Relaxed crystal structures

V5O9 (P1), relaxed in r2SCAN+U:
{"group": "P1", "cell": {"a": 5.512, "b": 6.97, "c": 8.402, "alpha": 69.98, "beta": 74.83, "gamma": 71.1}, "sites": [["V", "1a", 0.026, 0, 0.982], ["V", "1a", 0.9993, 0.5143, 0.9732], ["V", "1a", 0.2857, 0.1866, 0.5565], ["V", "1a", 0.744, 0.8225, 0.4045], ["V", "1a", 0.2979, 0.6831, 0.5554], ["V", "1a", 0.7391, 0.327, 0.395], ["V", "1a", 0.356, 0.6719, 0.1816], ["V", "1a", 0.6492, 0.3438, 0.7848], ["V", "1a", 0.3773, 0.1559, 0.1896], ["V", "1a", 0.6694, 0.8523, 0.7718], ["O", "1a", 0.0363, 0.6947, 0.7357], ["O", "1a", 0.9847, 0.3231, 0.2199], ["O", "1a", 0.0744, 0.7093, 0.3944], ["O", "1a", 0.9565, 0.3003, 0.558], ["O", "1a", 0.092, 0.7042, 0.0508], ["O", "1a", 0.9234, 0.3086, 0.8981], ["O", "1a", 0.2682, 0.9799, 0.114], ["O", "1a", 0.7671, 0.0428, 0.8426], ["O", "1a", 0.3069, -0.0035, 0.7775], ["O", "1a", 0.7389, 0.011, 0.1814], ["O", "1a", 0.3323, 0.973, 0.4406], ["O", "1a", 0.7056, 0.0377, 0.5183], ["O", "1a", 0.3846, 0.3598, 0.9529], ["O", "1a", 0.6317, 0.6603, 0.9986], ["O", "1a", 0.4259, 0.3533, 0.306], ["O", "1a", 0.6126, 0.6538, 0.6551], ["O", "1a", 0.4386, 0.3693, 0.6117], ["O", "1a", 0.5975, 0.6376, 0.3456]]}
